Relaxed surfaces of Be2BN (R-3m)

Miller indices refer to the conventional cell with roughly a = 3.0 Å, c = 23.9 Å. A slab's termination, or an adsorbate's site, needn't be the most stable one. Unless it was free, the lattice is the bulk crystal's, which may come from another functional.

A (0001) slab (4 B, 8 Be and 4 N atoms), relaxed in r2SCAN:
16
Lattice="2.9429 0 0 -1.4714 2.5486 0 0 0 27.6982" pbc="T T F"
Be 0 0 6.855
N 0 1.699 7.055
Be 0 1.699 8.616
B 0 0 9.932
B 1.471 0.85 9.938
Be 0 1.699 11.233
N 0 1.699 12.778
Be 1.471 0.85 13.157
Be 0 1.699 14.541
N 1.471 0.85 14.92
Be 1.471 0.85 16.465
B 0 0 17.766
B 0 1.699 17.76
Be 1.471 0.85 19.082
N 1.471 0.85 20.643
Be 0 0 20.844

A (11-23) slab (16 B, 32 Be and 16 N atoms), relaxed in r2SCAN:
64
Lattice="5.0972 0 0 -0.8495 7.9684 0 0 0 24.9892" pbc="T T F"
Be 1.485 1.374 7.23
N 2.623 2.471 7.329
Be 4.212 3.011 7.263
N 4.171 4.57 7.647
Be 2.625 4.091 7.797
Be 4.19 6.143 7.819
B 0.007 0.296 8.031
N 0.086 1.842 8.045
B 0.797 7.493 8.064
B 2.613 7.485 8.158
Be 3.451 1.507 8.425
Be 1.582 2.648 8.836
Be -0.092 4.348 9.079
N 1.589 4.331 9.056
Be 1.673 5.963 9.061
B -0.014 7.105 9.543
B 3.373 7.067 9.633
Be 2.503 0.242 9.871
N 2.601 1.87 9.978
Be 4.054 2.402 10.54
Be 2.481 3.927 10.489
N 4.199 4.053 10.524
Be 4.212 5.625 10.857
B 0.831 6.828 11.022
B 2.553 6.81 11.07
Be 0.004 0.142 11.286
N 0.001 1.706 11.556
Be 1.673 2.063 11.661
Be 0.03 3.498 11.931
N 1.7 3.808 11.972
Be 1.693 5.373 12.284
B 0 6.603 12.464
B 3.398 6.616 12.525
Be 1.705 7.846 12.705
N 2.547 1.443 13.017
Be 4.218 1.753 13.058
Be 2.575 3.189 13.329
N 4.247 3.546 13.433
Be 4.244 5.109 13.703
B 0.845 6.41 13.92
B 2.567 6.392 13.967
Be 4.284 7.595 14.132
Be 0.194 2.849 14.449
N 0.049 1.199 14.465
Be 1.766 1.324 14.5
N 1.646 3.381 15.011
Be 1.745 5.009 15.118
B 3.412 6.115 15.446
B 0.025 6.153 15.356
N 2.658 0.92 15.934
Be 4.339 0.903 15.91
Be 1.725 7.257 15.929
Be 2.666 2.604 16.153
Be 0.797 3.744 16.564
B 0.786 5.735 16.831
N 4.162 3.409 16.944
B 2.601 5.726 16.925
B 4.24 4.956 16.959
Be 1.622 1.16 17.192
Be 4.306 7.076 17.17
N 0.077 0.682 17.343
Be 0.036 2.24 17.726
N 1.624 2.78 17.66
Be 2.763 3.877 17.759
